Relaxed structures: amorphous Sn58Al31Ga11 oxide

A learned potential made each cell by melting and quenching, and DFT then relaxed it at 0 K.

A cell of the glass, with its volume free (Al12Ga4O66Sn21), relaxed in r2SCAN+rVV10:
103
Lattice="10.7925 0 0 0 10.7925 0 0 0 10.7925" pbc="T T T"
O 9.406 7.161 0.111
Sn 1.766 4.114 0.314
O 4.774 1.325 0.438
O 9.969 1.772 0.573
O 1.889 8.538 0.755
O 4.346 7.509 0.888
Al 3.03 1.004 1.036
Sn 5.144 5.598 1.014
O 7.074 6.121 1.158
Al 9.677 8.82 1.157
O 1.328 0.155 1.382
Sn 5.426 9.202 1.416
Sn 6.312 1.996 1.493
O 9.465 4.48 1.54
O 5.312 3.785 1.769
O 6.72 10.763 1.8
Al 10.566 0.923 1.922
O 8.087 8.375 1.917
Sn 8.835 6.392 2.092
O 3.819 10.302 2.11
O 1.764 4.339 2.221
Ga 2.209 9.201 2.407
O 9.614 10.302 2.421
O 10.469 7.632 2.464
O 2.764 1.698 2.75
O 7.836 2.381 2.993
O 4.796 5.761 3.091
O 10.719 2.143 3.245
O 5.953 8.661 3.306
Sn 7.792 9.831 3.325
O 5.308 2.001 3.365
Sn 9.368 3.687 3.45
Al 4.866 3.993 3.515
O 3.2 8.052 3.551
Ga 4.01 0.729 3.679
Sn 1.69 3.123 3.765
O 8.492 5.505 3.826
O 1.234 9.472 4.026
Ga 10.613 8.259 4.201
Sn 4.95 7.263 4.345
O 3.462 3.735 4.535
O 0.252 4.468 4.511
O 6.752 0.182 4.638
O 6.186 4.118 4.694
O 8.849 8.714 4.728
Sn 6.81 2.202 4.841
Al 2.664 8.893 5.064
O 3.859 10.319 5.058
O 8.568 3.451 5.425
O 1.941 2.074 5.542
O 6.554 6.794 5.541
O 0.346 7.196 5.663
Al 7.277 5.083 5.761
O 4.897 1.858 5.908
O 3.845 7.709 5.928
Al 3.458 2.903 6.245
Sn 10.623 5.303 6.306
Sn 5.335 10.777 6.435
O 8.729 5.963 6.491
Sn 8.099 7.946 6.489
O 9.986 0.941 6.744
O 1.922 9 6.671
O 7.352 1.749 6.752
O 6.958 9.63 6.794
Al 9.08 2.469 6.882
O 10.7 3.429 7.085
O 3.352 4.459 7.068
Sn 1.03 1.686 7.288
O 6.475 4.447 7.367
Al 0.588 8.024 7.386
O 9.795 8.848 7.46
Al 3.346 8.27 7.594
O 2.941 1.85 7.849
O 4.613 9.446 7.863
O 0.253 6.342 8.056
Sn 4.724 5.021 8.315
Ga 9.609 10.534 8.315
O 7.366 7.755 8.384
O 5.52 0.791 8.55
Sn 6.707 2.507 8.585
O 8.699 2.724 8.599
O 3.756 6.856 8.6
O 0.54 0.395 8.754
Sn 6.504 9.673 8.831
O 1.799 8.392 8.948
O 8.041 0.07 9.129
O 4.881 3.157 9.143
Al 3.88 1.616 9.474
O 8.79 5.178 9.568
Al 10.478 5.828 9.708
O 0.201 4.01 9.859
O 5.853 5.67 9.85
Sn 7.557 6.698 10.037
O 3.12 0.012 10.167
Sn 1.304 10.033 10.221
Sn 2.739 7.134 10.377
Sn 9.193 3.313 10.509
O 6.376 8.694 10.536
O 10.201 9.609 10.486
O 2.542 2.358 10.672
O 7.238 2.757 10.681
O 3.469 5.183 10.696
O 1.102 6.093 10.736

A cell of the glass, with its volume free (Al10Ga4O63Sn21), relaxed in r2SCAN+rVV10:
98
Lattice="10.5766 0 0 0 10.5766 0 0 0 10.5766" pbc="T T T"
O 2.608 2.418 0.045
Sn 9.135 3.424 0.101
O 9.753 8.447 0.096
Sn 4.739 7.207 0.479
Sn 1.502 5.318 0.673
Sn 1.079 8.689 0.728
O 0.203 1.726 0.891
O 9.953 5.135 0.966
O 3.141 8.469 1.094
Sn 4.246 10.165 1.093
O 3.439 5.607 1.225
O 8.189 10.414 1.22
O 5.753 8.839 1.324
Ga 2.039 2.217 1.782
O 5.764 6.125 1.835
O 0.908 6.913 1.83
O 8.609 2.562 1.867
O 8.312 7.215 1.985
O 2.919 0.618 2.133
O 1.333 3.93 2.076
O 5.563 0.669 2.171
Sn 9.741 0.783 2.267
O 0.577 9.799 2.413
Sn 6.956 9.816 2.803
O 5.995 3.359 2.875
Sn 4.462 4.893 2.909
Sn 9.844 6.233 2.999
O 3.459 3.047 3.108
Al 7.736 3.422 3.126
Al 6.938 6.529 3.114
O 8.1 5.123 3.2
O 0.966 1.716 3.487
O 8.746 10.475 3.738
Sn 5.064 1.788 3.802
Sn 2.049 10.423 3.766
O 6.731 8.147 3.958
Sn 1.591 3.673 4.09
O 3.608 9.179 4.055
O 2.769 5.388 4.166
O 10.437 4.627 4.326
O 5.67 5.717 4.315
O 6.453 0.486 4.512
O 9.958 7.495 4.481
O 8.392 2.594 4.558
O 3.524 1.014 4.995
Al 8.072 0.816 5.321
O 5.154 3.099 5.444
O 1.38 9.655 5.435
Al 9.225 3.913 5.496
Sn 10.009 9.099 5.602
Ga 6.646 8.416 5.848
O 9.844 0.599 5.905
O 8.053 5.067 5.866
Ga 2.76 5.945 5.919
Ga 3.488 9.298 5.903
O 2.081 3.315 5.981
O 8.092 9.451 6.076
Sn 6.162 4.829 6.15
Sn 3.716 2.255 6.567
O 3.151 7.595 6.648
O 6.371 6.85 6.823
O 5.246 9.253 6.773
O 7.64 1.557 6.927
O 10.096 3.3 6.92
O 4.228 5.27 6.889
O 1.189 5.718 6.917
O 0.203 8.325 7.315
O 3.085 10.186 7.56
Sn 9.517 1.48 7.705
O 4.974 1.413 7.871
O 6.436 3.832 7.909
Sn 1.22 3.942 7.905
Sn 4.705 7.059 7.875
O 0.97 1.258 8.168
O 3.045 3.022 8.285
Al 0.643 6.813 8.32
Sn 1.258 9.743 8.326
Al 6.678 1.945 8.423
Al 4.894 10.149 8.429
O 9.609 10.334 8.772
O 6.619 0.064 9.038
O 9.772 6.093 8.955
O 8.33 2.207 9.313
O 1.787 5.425 9.31
O 4.593 8.439 9.294
O 1.553 7.967 9.394
Al 6.152 4.431 9.536
O 5.114 5.878 9.538
Al 4.037 2.16 9.57
O 0.27 3.224 9.567
O 7.281 7.824 9.787
O 4.154 0.403 9.92
Al 1.124 1.593 9.949
Sn 8.123 9.627 9.898
O 5.571 2.851 10.022
O 1.47 10.408 10.247
O 7.638 4.812 10.423
Sn 8.704 6.644 10.524

A cell of the glass, with its volume free (Al12Ga4O66Sn21), relaxed in r2SCAN+rVV10:
103
Lattice="10.7328 0 0 0 10.7328 0 0 0 10.7328" pbc="T T T"
O 5.69 8.283 0.12
Al 2.428 8.835 0.121
O 5.975 4.075 0.159
Ga 4.386 6.609 0.256
O 0.553 5.841 0.433
O 8.784 10.31 0.361
O 7.312 2.082 0.799
Sn 7.577 8.548 0.87
Sn 0.039 10.455 0.89
O 8.9 4.431 0.979
O 9.251 7.423 0.986
O 4.198 1.291 1.071
Al 7.349 3.803 1.232
O 3.37 5.032 1.16
Sn 1.541 4.259 1.289
O 2.072 10.59 1.256
O 2.291 7.885 1.622
Al 8.039 0.813 1.728
O 9.807 1.235 1.782
O 6.803 10.296 1.781
O 4.841 6.835 2.01
Sn 0.37 7.295 2.146
Al 3.383 0.281 2.416
O 10.701 9.331 2.646
Sn 4.614 4.896 2.723
O 1.182 2.773 2.755
O 6.485 4.056 2.764
O 1.036 5.492 2.888
O 7.158 8.044 2.932
O 4.192 9.426 2.869
Al 3.482 7.702 2.993
Ga 6.008 9.489 3.218
Sn 10.093 2.253 3.419
O 3.792 3.307 3.386
O 7.977 1.612 3.483
O 9.735 6.871 3.741
O 9.255 3.989 3.772
O 2.693 0.869 3.958
O 2.041 7.727 4.012
Al 2.426 2.701 4.205
O 4.188 6.205 4.209
Al 10.562 9.866 4.392
Sn 7.345 3.673 4.575
Sn 10.701 5.287 4.604
Sn 8.089 7.531 4.738
O 6.285 10.561 4.673
O 10.214 0.855 4.776
O 7.137 5.681 4.801
O 8.883 9.438 4.775
O 1.272 3.847 5.115
Ga 8.073 0.454 5.183
O 1.093 9.711 5.605
O 5.552 3.811 5.666
O 6.234 7.92 5.664
Sn 5.317 5.973 5.83
O 3.682 9.319 5.895
O 2.862 2.317 6.013
O 7.998 2.332 5.983
O 0.483 6.632 6.017
Sn 2.085 7.915 5.957
Sn 2.661 0.306 6.096
O 9.589 4.689 6.247
Sn 5.616 9.746 6.418
O 3.626 6.728 6.723
O 8.692 7.211 6.729
O 4.7 0.763 6.814
Ga 1.666 3.627 6.977
O 7.5 10.467 6.965
Sn 4.705 2.72 7.238
O 0.265 2.436 7.406
Al 10.185 5.971 7.436
Sn 9.095 3.143 7.496
O 3.391 4.207 7.557
O 6.312 5.711 7.552
O 1.672 8.014 7.93
O 1.937 0.493 7.959
O 1.094 5.143 8.034
Sn 7.284 7.364 8.14
O 5.602 8.677 8.152
O 10.117 10.011 8.236
Al 0.231 0.893 8.354
O 6.303 3.156 8.522
Sn 2.833 6.092 8.456
O 9.242 4.71 8.669
O 9.096 1.581 8.75
Al 0.229 8.548 8.78
O 10.032 7.064 8.877
Sn 8.192 10.571 8.875
O 4.083 2.029 9.169
Al 6.161 4.858 9.22
O 4.585 5.628 9.441
O 7.946 8.688 9.464
O 6.275 0.222 9.651
Al 5.192 9.507 9.68
O 7.362 6.139 9.822
O 3.024 7.393 10.007
O 3.534 9.983 10.012
O 0.618 0.867 10.087
Sn 2.621 1.194 10.255
Sn 5.633 2.043 10.417
Sn 9.39 5.803 10.395
O 0.693 8.894 10.468
O 1.897 3.051 10.554

A cell of the glass, with its volume free (Al10Ga4O63Sn21), relaxed in r2SCAN+rVV10:
98
Lattice="10.5263 0 0 0 10.5263 0 0 0 10.5263" pbc="T T T"
O 2.082 2.175 0.081
O 6.913 2.834 0.19
O 8.008 7.836 0.159
O 0.366 9.262 0.15
O 4.651 4.68 0.343
Sn 6.272 0.913 0.51
O 3.059 7.558 0.567
Sn 0.116 2.121 0.73
Sn 2.846 3.826 1.083
Al 4.355 6.337 1.125
O 4.999 9.837 1.073
Al 7.787 4.016 1.293
O 7.833 0.074 1.391
Sn 9.183 6.983 1.609
O 9.054 2.81 1.805
O 0.93 3.677 1.77
O 0.875 7.196 1.963
Sn 0.879 9.336 2.109
O 8.995 5.155 2.205
O 3.094 5.531 2.208
O 9.41 8.884 2.212
O 0.428 0.81 2.283
O 3.776 2.75 2.404
O 5.173 7.207 2.534
O 6.271 1.598 2.582
O 6.576 4.538 2.567
Al 10.101 3.954 2.876
Sn 4.635 9.133 3.043
O 2.661 9.428 2.971
Al 7.371 0.341 3.103
Ga 1.774 6.214 3.289
Sn 5.344 3.135 3.549
O 8.108 7.31 3.494
O 6.379 9.586 3.749
Sn 6.45 6.183 3.906
O 0.607 4.968 3.992
O 8.804 0.16 4.082
Ga 10.335 1.187 4.08
Al 9.114 8.852 4.107
O 0.442 9.046 4.155
O 9.833 2.961 4.382
O 4.891 4.933 4.465
O 1.498 0.865 4.878
O 4.333 1.907 4.863
O 2.419 6.823 4.908
Al 2.023 9.617 4.915
O 3.858 9.456 5.039
O 6.641 2.89 5.222
O 5.224 7.135 5.377
O 7.559 5.627 5.626
Al 3.841 5.865 5.561
Sn 2.622 2.257 5.816
Sn 10.389 4.429 5.817
O 8.595 8.655 5.818
O 10.123 6.525 5.878
O 2.953 4.267 6.133
Ga 5.564 1.651 6.329
Al 8.429 7 6.425
Sn 5.164 8.802 6.445
O 6.296 10.47 6.432
O 1.551 9.158 6.613
O 0.86 2.858 6.702
Ga 7.117 4.048 6.661
O 8.882 1.062 6.828
Sn 1.336 7.244 6.794
O 3.699 1.231 7.163
O 3.31 6.491 7.25
O 8.98 3.903 7.276
Sn 8.006 9.906 7.402
O 6.871 8.027 7.533
O 6.336 2.64 7.74
O 0.759 5.325 7.662
Sn 10.073 1.919 8.074
O 8.693 6.526 8.121
O 4.306 9.141 8.129
Sn 2.634 4.863 8.179
O 6.138 5.142 8.17
O 1.148 0.739 8.316
O 9.639 9.319 8.496
O 3.634 3.321 8.696
O 1.411 7.723 8.83
Al 0.992 9.499 8.862
Sn 3.014 1.28 9.058
Sn 9.637 5.096 9.092
Sn 6.98 6.734 9.216
Sn 5.575 3.555 9.386
O 7.174 10.292 9.362
O 10.439 3.349 9.489
O 2.606 10.012 9.839
O 4.814 1.588 9.917
O 9.547 1.07 9.967
Sn 4.188 8.818 10.024
O 2.146 5.245 10.091
O 7.904 5.11 10.291
O 5.351 7.158 10.257
Sn 8.858 9.691 10.413
O 10.303 6.329 10.493
Al 1.468 6.905 10.493

A cell of the glass, with its volume free (Al12Ga4O66Sn21), relaxed in r2SCAN+rVV10:
103
Lattice="10.6093 0 0 0 10.6093 0 0 0 10.6093" pbc="T T T"
Al 7.907 2.701 0.096
O 6.749 8.896 0.095
O 9.874 2.188 0.169
O 1.033 5.458 0.169
Al 4.827 1.775 0.633
O 0.886 0.172 0.733
O 7.835 0.91 0.75
Sn 2.492 4.212 0.8
Sn 4.873 9.087 0.826
Ga 9.602 0.344 0.87
Sn 8.22 7.847 0.946
O 4.591 7.021 0.968
O 6.255 2.743 1.083
Ga 0.776 6.905 1.29
O 2.762 9.063 1.286
O 3.577 2.743 1.597
O 7.221 6.261 1.624
O 4.524 0.293 1.749
O 9.675 6.762 1.934
O 8.915 9.434 1.92
O 1.436 3.715 2.468
O 2.057 6.523 2.483
Sn 1.812 10.285 2.606
O 8.316 3.554 2.739
Sn 5.52 6.45 2.732
O 5.765 8.639 2.692
O 9.718 1.036 2.864
O 5.212 4.496 3.09
Sn 8.678 5.531 3.132
O 6.834 0.862 3.247
Sn 6.387 2.881 3.197
Al 8.316 10.581 3.161
Al 3.018 2.73 3.321
O 1.748 1.443 3.387
Sn 10.567 2.755 3.446
O 0.672 8.809 3.403
Sn 5.125 10.33 3.636
O 4.423 1.733 3.944
O 3.213 9.533 3.931
O 7.175 6.31 4.145
Sn 2.313 7.588 4.149
O 4.161 6.769 4.174
O 10.038 4.582 4.282
O 8.301 9.599 4.606
O 2.973 3.806 4.765
O 9.673 6.866 5.033
Sn 10.079 8.821 5.195
O 6.244 2.761 5.319
O 0.407 2.548 5.392
O 5.659 10.556 5.533
O 0.129 0.088 5.659
Al 4.826 1.597 5.738
Sn 3.892 5.407 5.729
O 1.923 6.144 5.665
Al 6.978 6.52 5.882
O 1.514 8.561 5.879
O 5.731 5.405 6.206
O 6.509 8.169 6.157
O 2.932 1.52 6.296
Ga 2.011 3.189 6.287
Sn 9.949 5.211 6.285
Al 7.406 9.852 6.253
O 8.197 0.919 6.518
Al 9.862 1.62 6.454
O 3.722 7.416 6.732
O 8.979 3.334 6.757
Sn 1.839 10.493 6.766
O 9.05 8.909 6.979
O 8.164 5.925 7.126
Sn 7.13 2.619 7.188
Al 1.964 7.298 7.199
O 3.438 4.132 7.332
O 0.788 4.247 7.335
O 5.255 1.764 7.452
O 3.77 10.074 7.531
Sn 5.107 8.488 7.605
O 0.444 1.285 7.804
O 0.21 6.647 7.792
O 6.622 9.801 7.957
O 1.235 9.038 8.206
O 6.175 4.068 8.38
Al 4.226 0.879 8.647
Al 4.461 3.819 8.749
Sn 9.882 8.293 8.666
O 2.555 6.533 8.789
Ga 1.245 5.203 8.895
O 5.666 6.811 8.872
Sn 7.334 5.59 8.994
O 7.592 1.909 9.063
O 2.48 0.568 9.377
Sn 7.276 -0.001 9.637
O 3.91 8.508 9.639
Sn 0.826 1.742 9.68
O 4.209 2.376 9.666
O 1.79 3.433 9.651
O 8.568 7.135 9.687
O 9.247 9.944 9.709
Al 4.114 6.641 9.838
O 5.238 0.252 10.037
Sn 2.023 9.317 10.055
O 8.242 4.384 10.224
O 4.005 4.893 10.168
O 0.461 8.119 10.513

A cell of the glass, with its volume free (Al12Ga4O66Sn21), relaxed in r2SCAN+rVV10:
103
Lattice="10.6332 0 0 0 10.6332 0 0 0 10.6332" pbc="T T T"
O 8.875 1.9 0.348
O 5.916 2.684 0.348
O 3.341 4.101 0.253
O 9.867 10.208 0.346
O 3.968 1.217 0.411
O 1.03 5.767 0.605
Al 0.484 8.988 0.559
O 4.363 9.101 0.622
Al 2.267 1.193 0.836
O 6.662 0.195 1.034
Sn 4.244 5.777 0.998
O 7.868 4.331 1.132
O 1.828 10.194 1.235
Sn 6.261 8.847 1.374
Al 4.453 2.673 1.532
O 5.966 6.821 1.527
O 9.265 6.281 1.607
Ga 9.145 3.133 1.714
Sn 8.567 0.181 1.852
O 0.47 8.169 2.105
O 2.612 2.247 2.201
O 4.775 4.298 2.276
Sn 3.194 9.054 2.295
O 0.07 3.791 2.351
O 3.253 7.034 2.382
O 8.003 8.83 2.396
Sn 7.459 5.84 2.455
Sn 0.469 6.09 2.524
O 8.485 1.967 2.948
O 5.072 9.534 3.036
O 5.201 2.098 3.215
O 10.035 0.033 3.303
O 1.99 5.056 3.36
Sn 1.543 3.105 3.649
O 6.955 4.376 3.78
Ga 0.345 9.141 3.846
O 2.224 9.725 3.842
O 7.075 7.042 4.014
O 7.552 10.583 4.038
Al 5.124 3.794 4.08
O 9.643 5.538 4.236
Sn 5.627 0.466 4.269
Al 2.889 6.324 4.338
O 1.116 7.295 4.256
Al 7.762 8.71 4.265
Al 9.052 1.206 4.497
O 4.498 5.457 4.55
O 0.183 2.186 4.868
O 3.074 3.077 4.936
O 9.391 8.43 5.005
O 3.751 7.784 5.139
Sn 8.201 4.588 5.343
O 4.055 0.346 5.51
Sn 5.585 6.782 5.607
O 8.228 2.636 5.698
Sn 0.056 6.409 5.74
O 6.395 8.689 5.663
O 5.452 3.056 5.809
Sn 2.796 9.471 5.837
O 0.815 9.785 5.799
O 1.938 5.684 5.885
O 9.293 0.354 6.055
O 6.429 0.559 6.213
O 7.028 5.681 6.475
Al 9.854 9.339 6.641
Sn 0.402 1.213 6.669
Sn 3.707 2.265 6.693
O 9.697 4.937 6.793
O 2.293 0.937 7.159
Sn 6.843 2.235 7.172
O 10.567 7.708 7.224
Al 2.752 5.276 7.34
O 4.395 5.871 7.268
Sn 6.559 9.66 7.477
O 2.732 8.482 7.638
O 8.408 8.932 7.633
O 2.63 3.617 7.932
O 10.136 2.462 8.03
O 5.083 2.142 8.246
O 6.206 7.642 8.181
O 10.607 10.431 8.199
Al 9.353 4.134 8.339
O 7.694 3.477 8.537
O 1.649 5.83 8.615
O 7.316 0.701 8.669
Al 5.224 6.285 8.727
Ga 1.062 7.587 8.653
O 4.95 10.1 8.717
Sn 8.193 7.611 9.072
O 8.565 5.713 9.35
Sn 3.627 8.803 9.414
Sn 10.043 1.099 9.596
O 10.318 4.24 9.833
O 3.95 6.884 9.843
Sn 1.681 4.072 9.857
Sn 5.699 1.002 9.961
O 5.756 5.279 10.008
O 10.14 7.633 9.956
O 1.746 8.644 9.991
Ga 6.954 3.961 10.198
O 1.207 1.975 10.289
O 7.26 8.718 10.314
Al 9.96 5.892 10.586
